Relaxed structures: Im-3m Na(100) on P63/mmc PtSn(10-10)

4 cells of Na(100) on 3 of PtSn(10-10), with [001] along [1-210]; the film is strained by −1.3% and −2.0% in the plane and +2.8% along its normal. The learned potential PET-MAD placed the film on the substrate, for up to three pairs of terminations. DFT then relaxed up to 6 Å on each side of the interface, with the rest of the substrate held and the rest of the film rigid, and the same atoms of each slab alone.

The interface (Na24Pt24Sn24), relaxed in r2SCAN+rVV10:
72
Lattice="4.1281 0 0 0 16.3988 0 0 0 38.4" pbc="T T F"
Sn 4.127 1.37 6.656
Sn 4.127 6.836 6.656
Sn 4.127 12.302 6.656
Pt 2.061 2.757 7.712
Pt 2.06 5.452 7.716
Pt 2.061 8.223 7.712
Pt 2.06 10.918 7.716
Pt 2.061 13.689 7.712
Pt 2.06 16.384 7.716
Sn 4.127 4.101 8.85
Sn 4.127 9.567 8.85
Sn 4.127 15.034 8.85
Sn 2.066 1.369 10.048
Sn 2.066 6.836 10.048
Sn 2.066 12.302 10.048
Pt 4.126 -0.001 11.227
Pt 4.127 2.734 11.229
Pt 4.126 5.465 11.227
Pt 4.127 8.2 11.229
Pt 4.126 10.932 11.227
Pt 4.127 13.667 11.229
Sn 2.064 4.1 12.403
Sn 2.064 9.566 12.403
Sn 2.064 15.032 12.403
Sn 0 1.367 13.594
Sn 0 6.833 13.594
Sn 0 12.299 13.594
Pt 2.063 2.732 14.765
Pt 2.062 5.473 14.768
Pt 2.064 8.199 14.791
Pt 2.065 10.936 14.791
Pt 2.064 13.657 14.772
Pt 2.064 16.396 14.769
Sn 4.125 4.136 15.953
Sn 0.001 9.572 15.992
Sn 0 14.989 15.966
Sn 2.057 1.358 17.14
Sn 2.061 6.801 17.165
Sn 2.081 12.338 17.18
Pt 0.008 0.01 18.232
Pt 4.112 2.713 18.215
Pt 0.005 8.174 18.32
Pt 0.016 10.97 18.328
Pt 4.116 5.465 18.362
Pt 0.022 13.669 18.379
Sn 2.026 3.939 19.42
Sn 2.075 9.589 19.377
Sn 2.074 15.165 19.458
Na 2.082 6.83 20.331
Na 2.164 12.347 20.454
Na 3.465 1.346 20.714
Na 4.022 4.566 21.66
Na 0.039 9.636 21.796
Na 0.234 14.804 22.023
Na 1.513 2.217 23.452
Na 1.503 6.709 23.726
Na 2.643 12.521 24.627
Na 3.332 16.346 25.159
Na 3.381 8.921 25.298
Na 3.407 4.357 25.392
Na 1.217 2.353 27.439
Na 1.217 6.453 27.439
Na 1.217 10.553 27.439
Na 1.217 14.652 27.439
Na 3.281 0.303 29.561
Na 3.281 4.403 29.561
Na 3.281 8.503 29.561
Na 3.281 12.602 29.561
Na 1.221 2.356 31.776
Na 1.221 6.455 31.776
Na 1.221 10.555 31.776
Na 1.221 14.655 31.776

The strained slab of Im-3m Na(100) alone (Na24), relaxed in r2SCAN+rVV10:
24
Lattice="4.1281 0 0 0 16.3988 0 0 0 24" pbc="T T F"
Na 3.256 0.306 6.594
Na 3.256 4.406 6.594
Na 3.256 8.506 6.594
Na 3.256 12.605 6.594
Na 1.188 2.355 8.809
Na 1.188 6.455 8.809
Na 1.188 10.554 8.809
Na 1.188 14.654 8.809
Na 3.251 0.304 10.935
Na 3.251 4.404 10.935
Na 3.251 8.504 10.935
Na 3.251 12.603 10.935
Na 1.188 2.356 13.068
Na 1.188 6.455 13.068
Na 1.188 10.555 13.068
Na 1.188 14.655 13.068
Na 3.252 0.306 15.191
Na 3.252 4.405 15.191
Na 3.252 8.505 15.191
Na 3.252 12.605 15.191
Na 1.193 2.358 17.406
Na 1.193 6.458 17.406
Na 1.193 10.558 17.406
Na 1.193 14.657 17.406
